Relaxed structures from a DFT study of the reaction GeH4(g) → GeH3* + H* (dissociative adsorption) at the two atoms of one dimer (bare Ge and bare Ge) on otherwise H-covered Si(001)-2×1

They can include metastable forms and reference structures, such as a clean host or a free molecule. Learned potentials proposed many of the starting structures, and made any amorphous part.

A slab (Ge3H50Si110), relaxed in r2SCAN+rVV10 with the first 64 atoms held:
163
Lattice="15.3748 0 0 0 15.3748 0 0 0 25" pbc="T T F"
H 1.922 0.789 6
H 5.766 0.789 6
H 9.609 0.789 6
H 13.453 0.789 6
H 1.922 3.055 6
H 5.766 3.055 6
H 9.609 3.055 6
H 13.453 3.055 6
H 1.922 4.633 6
H 5.766 4.633 6
H 9.609 4.633 6
H 13.453 4.633 6
H 1.922 6.899 6
H 5.766 6.899 6
H 9.609 6.899 6
H 13.453 6.899 6
H 1.922 8.476 6
H 5.766 8.476 6
H 9.609 8.476 6
H 13.453 8.476 6
H 1.922 10.742 6
H 5.766 10.742 6
H 9.609 10.742 6
H 13.453 10.742 6
H 1.922 12.32 6
H 5.766 12.32 6
H 9.609 12.32 6
H 13.453 12.32 6
H 1.922 14.586 6
H 5.766 14.586 6
H 9.609 14.586 6
H 13.453 14.586 6
Si 1.922 1.922 6.968
Si 5.766 1.922 6.968
Si 9.609 1.922 6.968
Si 13.453 1.922 6.968
Si 1.922 5.766 6.968
Si 5.766 5.766 6.968
Si 9.609 5.766 6.968
Si 13.453 5.766 6.968
Si 1.922 9.609 6.968
Si 5.766 9.609 6.968
Si 9.609 9.609 6.968
Si 13.453 9.609 6.968
Si 1.922 13.453 6.968
Si 5.766 13.453 6.968
Si 9.609 13.453 6.968
Si 13.453 13.453 6.968
Si 0 1.922 8.327
Si 3.844 1.922 8.327
Si 7.687 1.922 8.327
Si 11.531 1.922 8.327
Si 0 5.766 8.327
Si 3.844 5.766 8.327
Si 7.687 5.766 8.327
Si 11.531 5.766 8.327
Si 0 9.609 8.327
Si 3.844 9.609 8.327
Si 7.687 9.609 8.327
Si 11.531 9.609 8.327
Si 0 13.453 8.327
Si 3.844 13.453 8.327
Si 7.687 13.453 8.327
Si 11.531 13.453 8.327
Si 3.878 0 9.685
Si 7.655 0 9.684
Si 11.565 0 9.683
Si 15.343 0 9.683
Si 3.874 3.843 9.683
Si 7.655 3.844 9.685
Si 11.563 3.843 9.683
Si 15.339 3.844 9.684
Si 3.874 7.687 9.684
Si 7.659 7.687 9.685
Si 11.567 7.687 9.685
Si 15.339 7.687 9.684
Si 3.874 11.532 9.683
Si 7.655 11.53 9.685
Si 11.563 11.532 9.683
Si 15.34 11.531 9.684
Si 1.923 0 10.959
Si 9.611 0 10.957
Si 1.921 3.843 10.957
Si 9.609 3.843 10.96
Si 1.92 7.688 10.958
Si 9.612 7.687 10.961
Si 1.921 11.531 10.958
Si 9.609 11.531 10.96
Si 5.767 0 11.128
Si 13.456 0 11.123
Si 5.763 3.84 11.125
Si 13.451 3.845 11.125
Si 5.767 7.687 11.121
Si 13.454 7.687 11.13
Si 5.763 11.535 11.125
Si 13.451 11.529 11.125
Si 1.922 1.922 12.274
Si 9.614 1.92 12.274
Si 1.917 5.765 12.274
Si 9.649 5.767 12.28
Si 1.918 9.61 12.275
Si 9.65 9.607 12.281
Si 1.922 13.453 12.274
Si 9.614 13.454 12.274
Si 5.767 1.922 12.532
Si 13.453 1.921 12.521
Si 5.754 5.767 12.522
Si 13.432 5.762 12.528
Si 5.754 9.607 12.522
Si 13.433 9.613 12.528
Si 5.768 13.452 12.533
Si 13.453 13.454 12.522
Si 7.793 5.713 13.742
Si 7.793 9.661 13.743
Si 0.107 1.922 13.765
Si 3.734 1.922 13.77
Si 7.802 1.917 13.769
Si 11.428 1.924 13.765
Si 0.093 5.76 13.754
Si 3.727 5.766 13.775
Si 11.43 5.832 13.809
Si 11.43 9.543 13.809
Si 0.094 9.614 13.755
Si 3.728 9.608 13.776
Si 0.108 13.453 13.766
Si 3.734 13.453 13.769
Si 7.803 13.457 13.77
Si 11.427 13.451 13.766
Ge 8.712 7.687 14.74
Si 0.715 0 14.985
Si 3.123 0 14.989
Si 8.416 0 14.99
Si 10.824 0 14.983
Si 0.71 3.846 14.984
Si 3.119 3.842 14.99
Si 8.443 3.829 14.986
Si 10.851 3.862 14.97
Si 0.68 7.687 14.968
Si 3.08 7.686 14.979
Si 0.71 11.528 14.984
Si 3.119 11.533 14.989
Si 8.442 11.545 14.988
Si 10.851 11.513 14.97
Ge 11.143 7.687 15.41
H 0.18 0 16.38
H 3.659 0.001 16.383
H 7.879 0 16.384
H 11.358 0.001 16.378
H 0.176 3.846 16.378
H 3.655 3.849 16.384
H 11.359 3.835 16.375
H 7.889 3.859 16.374
H 0.158 7.686 16.367
H 3.556 7.685 16.395
H 0.176 11.528 16.379
H 3.655 11.532 16.384
H 7.89 11.516 16.377
H 11.36 11.54 16.375
H 8.01 7.688 16.578
H 5.876 6.423 16.651
H 5.883 8.95 16.715
Ge 6.552 7.672 17.18
H 6.754 7.635 18.685

A slab (Ge3H50Si110), relaxed in r2SCAN+rVV10 with the first 64 atoms held:
163
Lattice="15.3748 0 0 0 15.3748 0 0 0 25" pbc="T T F"
H 1.922 0.789 6
H 5.766 0.789 6
H 9.609 0.789 6
H 13.453 0.789 6
H 1.922 3.055 6
H 5.766 3.055 6
H 9.609 3.055 6
H 13.453 3.055 6
H 1.922 4.633 6
H 5.766 4.633 6
H 9.609 4.633 6
H 13.453 4.633 6
H 1.922 6.899 6
H 5.766 6.899 6
H 9.609 6.899 6
H 13.453 6.899 6
H 1.922 8.476 6
H 5.766 8.476 6
H 9.609 8.476 6
H 13.453 8.476 6
H 1.922 10.742 6
H 5.766 10.742 6
H 9.609 10.742 6
H 13.453 10.742 6
H 1.922 12.32 6
H 5.766 12.32 6
H 9.609 12.32 6
H 13.453 12.32 6
H 1.922 14.586 6
H 5.766 14.586 6
H 9.609 14.586 6
H 13.453 14.586 6
Si 1.922 1.922 6.968
Si 5.766 1.922 6.968
Si 9.609 1.922 6.968
Si 13.453 1.922 6.968
Si 1.922 5.766 6.968
Si 5.766 5.766 6.968
Si 9.609 5.766 6.968
Si 13.453 5.766 6.968
Si 1.922 9.609 6.968
Si 5.766 9.609 6.968
Si 9.609 9.609 6.968
Si 13.453 9.609 6.968
Si 1.922 13.453 6.968
Si 5.766 13.453 6.968
Si 9.609 13.453 6.968
Si 13.453 13.453 6.968
Si 0 1.922 8.327
Si 3.844 1.922 8.327
Si 7.687 1.922 8.327
Si 11.531 1.922 8.327
Si 0 5.766 8.327
Si 3.844 5.766 8.327
Si 7.687 5.766 8.327
Si 11.531 5.766 8.327
Si 0 9.609 8.327
Si 3.844 9.609 8.327
Si 7.687 9.609 8.327
Si 11.531 9.609 8.327
Si 0 13.453 8.327
Si 3.844 13.453 8.327
Si 7.687 13.453 8.327
Si 11.531 13.453 8.327
Si 3.877 0 9.685
Si 7.656 0 9.684
Si 11.566 0 9.683
Si 15.343 0 9.682
Si 3.872 3.843 9.682
Si 7.655 3.844 9.684
Si 11.564 3.844 9.685
Si 15.337 3.844 9.685
Si 3.874 7.687 9.684
Si 7.66 7.687 9.685
Si 11.567 7.687 9.686
Si 15.337 7.687 9.685
Si 3.873 11.532 9.682
Si 7.656 11.531 9.684
Si 11.565 11.531 9.684
Si 15.338 11.531 9.685
Si 1.922 0 10.958
Si 9.611 0.001 10.956
Si 1.919 3.843 10.957
Si 9.609 3.844 10.96
Si 1.919 7.687 10.958
Si 9.612 7.688 10.963
Si 1.919 11.531 10.957
Si 9.611 11.532 10.959
Si 5.767 0 11.126
Si 13.455 0 11.124
Si 5.762 3.837 11.119
Si 13.451 3.849 11.131
Si 5.768 7.687 11.119
Si 13.453 7.687 11.134
Si 5.763 11.537 11.119
Si 13.451 11.525 11.132
Si 1.921 1.922 12.274
Si 9.614 1.921 12.273
Si 1.916 5.765 12.274
Si 9.648 5.767 12.285
Si 1.917 9.609 12.274
Si 9.65 9.609 12.282
Si 1.922 13.452 12.274
Si 9.615 13.454 12.272
Si 5.767 1.922 12.53
Si 13.453 1.921 12.523
Si 5.751 5.762 12.514
Si 13.433 5.767 12.54
Si 5.752 9.612 12.513
Si 13.434 9.607 12.541
Si 5.767 13.453 12.529
Si 13.453 13.453 12.524
Si 7.783 5.703 13.74
Si 7.787 9.668 13.735
Si 0.108 1.922 13.766
Si 3.734 1.921 13.767
Si 7.802 1.916 13.767
Si 11.426 1.924 13.766
Si 0.101 5.767 13.765
Si 3.73 5.763 13.767
Si 11.424 5.834 13.818
Si 11.424 9.539 13.819
Si 0.102 9.607 13.765
Si 3.731 9.611 13.767
Si 0.108 13.452 13.766
Si 3.735 13.453 13.767
Si 7.802 13.458 13.765
Si 11.426 13.45 13.767
Ge 8.68 7.686 14.727
Si 0.717 0 14.986
Si 3.125 0 14.987
Si 8.414 -0.001 14.988
Si 10.822 0 14.984
Si 0.714 3.846 14.984
Si 3.122 3.842 14.987
Si 8.439 3.826 14.989
Si 10.847 3.86 14.973
Si 0.715 7.687 14.986
Si 3.124 7.687 14.985
Si 0.714 11.528 14.985
Si 3.123 11.532 14.986
Si 8.437 11.548 14.985
Si 10.846 11.513 14.974
Ge 11.101 7.686 15.418
H 0.184 0 16.38
H 3.661 0 16.381
H 11.354 0 16.379
H 0.182 3.843 16.38
H 3.66 3.845 16.38
H 11.356 3.831 16.379
H 7.882 3.853 16.375
H 0.186 7.687 16.383
H 3.667 7.686 16.378
H 7.555 7.653 16.376
H 0.183 11.53 16.381
H 3.661 11.53 16.38
H 7.876 11.524 16.37
H 11.352 11.543 16.38
H 7.875 15.372 16.381
Ge 7.806 7.986 17.892
H 8.751 9.168 17.938
H 8.405 6.736 18.503
H 6.434 8.315 18.46

A slab (Ge3H50Si110), relaxed in r2SCAN+rVV10 with the first 64 atoms held:
163
Lattice="15.3748 0 0 0 15.3748 0 0 0 25" pbc="T T F"
H 1.922 0.789 6
H 5.766 0.789 6
H 9.609 0.789 6
H 13.453 0.789 6
H 1.922 3.055 6
H 5.766 3.055 6
H 9.609 3.055 6
H 13.453 3.055 6
H 1.922 4.633 6
H 5.766 4.633 6
H 9.609 4.633 6
H 13.453 4.633 6
H 1.922 6.899 6
H 5.766 6.899 6
H 9.609 6.899 6
H 13.453 6.899 6
H 1.922 8.476 6
H 5.766 8.476 6
H 9.609 8.476 6
H 13.453 8.476 6
H 1.922 10.742 6
H 5.766 10.742 6
H 9.609 10.742 6
H 13.453 10.742 6
H 1.922 12.32 6
H 5.766 12.32 6
H 9.609 12.32 6
H 13.453 12.32 6
H 1.922 14.586 6
H 5.766 14.586 6
H 9.609 14.586 6
H 13.453 14.586 6
Si 1.922 1.922 6.968
Si 5.766 1.922 6.968
Si 9.609 1.922 6.968
Si 13.453 1.922 6.968
Si 1.922 5.766 6.968
Si 5.766 5.766 6.968
Si 9.609 5.766 6.968
Si 13.453 5.766 6.968
Si 1.922 9.609 6.968
Si 5.766 9.609 6.968
Si 9.609 9.609 6.968
Si 13.453 9.609 6.968
Si 1.922 13.453 6.968
Si 5.766 13.453 6.968
Si 9.609 13.453 6.968
Si 13.453 13.453 6.968
Si 0 1.922 8.327
Si 3.844 1.922 8.327
Si 7.687 1.922 8.327
Si 11.531 1.922 8.327
Si 0 5.766 8.327
Si 3.844 5.766 8.327
Si 7.687 5.766 8.327
Si 11.531 5.766 8.327
Si 0 9.609 8.327
Si 3.844 9.609 8.327
Si 7.687 9.609 8.327
Si 11.531 9.609 8.327
Si 0 13.453 8.327
Si 3.844 13.453 8.327
Si 7.687 13.453 8.327
Si 11.531 13.453 8.327
Si 3.877 0 9.684
Si 7.656 0 9.683
Si 11.567 0 9.682
Si 15.343 0 9.682
Si 3.872 3.842 9.682
Si 7.656 3.844 9.684
Si 11.567 3.843 9.684
Si 15.338 3.844 9.685
Si 3.873 7.688 9.683
Si 7.66 7.688 9.684
Si 11.567 7.688 9.687
Si 15.337 7.687 9.685
Si 3.872 11.532 9.682
Si 7.656 11.531 9.684
Si 11.564 11.53 9.686
Si 15.337 11.53 9.685
Si 1.922 0 10.958
Si 9.612 0.001 10.954
Si 1.92 3.844 10.958
Si 9.612 3.841 10.958
Si 1.919 7.687 10.958
Si 9.612 7.689 10.963
Si 1.919 11.531 10.957
Si 9.608 11.529 10.963
Si 5.767 0 11.126
Si 13.456 0 11.123
Si 5.763 3.836 11.118
Si 13.452 3.85 11.132
Si 5.768 7.689 11.118
Si 13.454 7.687 11.135
Si 5.763 11.537 11.119
Si 13.451 11.525 11.132
Si 1.922 1.922 12.274
Si 9.615 1.92 12.273
Si 1.918 5.766 12.274
Si 9.655 5.766 12.276
Si 1.916 9.609 12.274
Si 9.644 9.606 12.291
Si 1.922 13.453 12.274
Si 9.617 13.455 12.27
Si 5.768 1.922 12.529
Si 13.454 1.922 12.524
Si 5.751 5.763 12.51
Si 13.435 5.768 12.541
Si 5.753 9.612 12.515
Si 13.433 9.607 12.542
Si 5.767 13.454 12.528
Si 13.454 13.453 12.523
Si 7.789 5.701 13.722
Si 0.109 1.922 13.767
Si 3.735 1.921 13.767
Si 7.802 1.916 13.767
Si 11.427 1.924 13.766
Si 0.103 5.767 13.765
Si 3.732 5.764 13.767
Si 11.425 5.836 13.818
Si 11.423 9.539 13.821
Si 0.102 9.608 13.766
Si 3.73 9.612 13.766
Si 7.78 9.665 13.752
Si 0.109 13.453 13.766
Si 3.735 13.454 13.767
Si 7.803 13.461 13.76
Si 11.428 13.452 13.765
Ge 8.683 7.677 14.731
Si 0.717 0 14.986
Si 3.126 0 14.987
Si 8.415 -0.001 14.987
Si 10.823 0 14.983
Si 0.715 3.846 14.985
Si 3.124 3.842 14.986
Si 8.438 3.829 14.982
Si 10.847 3.862 14.972
Si 0.715 7.687 14.987
Si 3.125 7.688 14.982
Si 0.715 11.529 14.985
Si 3.123 11.533 14.986
Si 10.848 11.516 14.972
Si 8.44 11.555 14.984
Ge 11.104 7.686 15.422
H 0.184 0 16.381
H 3.662 0 16.381
H 11.355 0 16.379
H 0.184 3.843 16.381
H 3.661 3.845 16.38
H 11.352 3.832 16.378
H 7.879 3.869 16.368
H 7.578 7.364 16.364
H 0.188 7.687 16.384
H 3.668 7.69 16.376
H 0.184 11.532 16.381
H 3.662 11.529 16.38
H 11.355 11.549 16.377
H 7.889 11.556 16.372
H 7.875 15.37 16.38
H 7.247 9.457 17.645
Ge 7.393 7.958 17.805
H 6.13 7.311 18.346
H 8.631 7.574 18.589
